Relaxed surfaces of TiWCu (P4/nmm)

Miller indices refer to the conventional cell with roughly a = 3.1 Å, c = 8.8 Å. A slab's termination, or an adsorbate's site, needn't be the most stable one. Unless it was free, the lattice is the bulk crystal's, which may come from another functional.

A (001) slab (4 Cu, 4 Ti and 4 W atoms), relaxed in r2SCAN with the first 6 atoms held:
12
Lattice="3.145 0 0 0 3.145 0 0 0 31.017" pbc="T T F"
W 0.786 0.786 11.66
W 2.359 2.359 13.192
Ti 0.786 0.786 14.805
Cu 2.359 2.359 16.212
Cu 0.786 0.786 17.482
Ti 2.359 2.359 18.89
Cu 2.359 2.359 7.52
Cu 0.786 0.786 8.614
Ti 2.359 2.359 10.061
W 0.786 0.786 20.52
W 2.359 2.359 22.069
Ti 0.786 0.786 23.597

A (110) slab (10 Cu, 10 Ti and 10 W atoms), relaxed in r2SCAN:
30
Lattice="4.4477 0 0 0 8.8421 0 0 0 23.6355" pbc="T T F"
Ti 2.224 2.088 7.371
W 0 3.733 7.443
W 2.224 5.109 7.443
Ti 0 6.754 7.371
Cu 0 0.665 7.454
Cu 2.224 8.177 7.454
Cu 2.224 0.66 9.592
Ti 0 2.042 9.589
W 2.224 3.646 9.597
W 0 5.196 9.597
Ti 2.224 6.8 9.589
Cu 0 8.182 9.592
Cu 0 0.633 11.818
Ti 2.224 2.029 11.818
W 0 3.644 11.818
W 2.224 5.198 11.818
Ti 0 6.813 11.818
Cu 2.224 8.21 11.818
Cu 2.224 0.66 14.043
Ti 0 2.042 14.047
W 2.224 3.646 14.038
W 0 5.196 14.038
Ti 2.224 6.8 14.047
Cu 0 8.182 14.043
Cu 0 0.665 16.182
W 0 3.733 16.193
W 2.224 5.109 16.193
Cu 2.224 8.177 16.182
Ti 2.224 2.088 16.265
Ti 0 6.754 16.265

A (103) slab (10 Cu, 10 Ti and 10 W atoms), relaxed in r2SCAN:
30
Lattice="3.145 0 0 0 12.9307 0 0 0 23.5877" pbc="T T F"
Ti 0.786 0.915 7.434
Cu 2.359 11.554 7.479
W 2.359 3.148 7.561
W 0.786 5.229 7.589
Ti 2.359 7.386 7.584
Cu 0.786 9.593 7.613
Cu 2.359 9.31 9.521
Ti 0.786 11.479 9.493
W 2.359 0.818 9.639
W 0.786 3.003 9.725
Cu 0.786 7.322 9.682
Ti 2.359 5.223 9.815
Ti 0.786 9.168 11.615
Cu 2.359 7.056 11.689
W 2.359 11.413 11.744
W 0.786 0.68 11.844
Cu 0.786 5.036 11.899
Ti 2.359 2.924 11.973
Ti 0.786 6.87 13.772
Cu 2.359 4.771 13.905
W 2.359 9.09 13.862
W 0.786 11.275 13.949
Ti 2.359 0.613 14.095
Cu 0.786 2.782 14.066
Cu 2.359 2.5 15.974
Ti 0.786 4.706 16.003
W 2.359 6.863 15.999
W 0.786 8.944 16.027
Cu 0.786 0.539 16.109
Ti 2.359 11.177 16.154
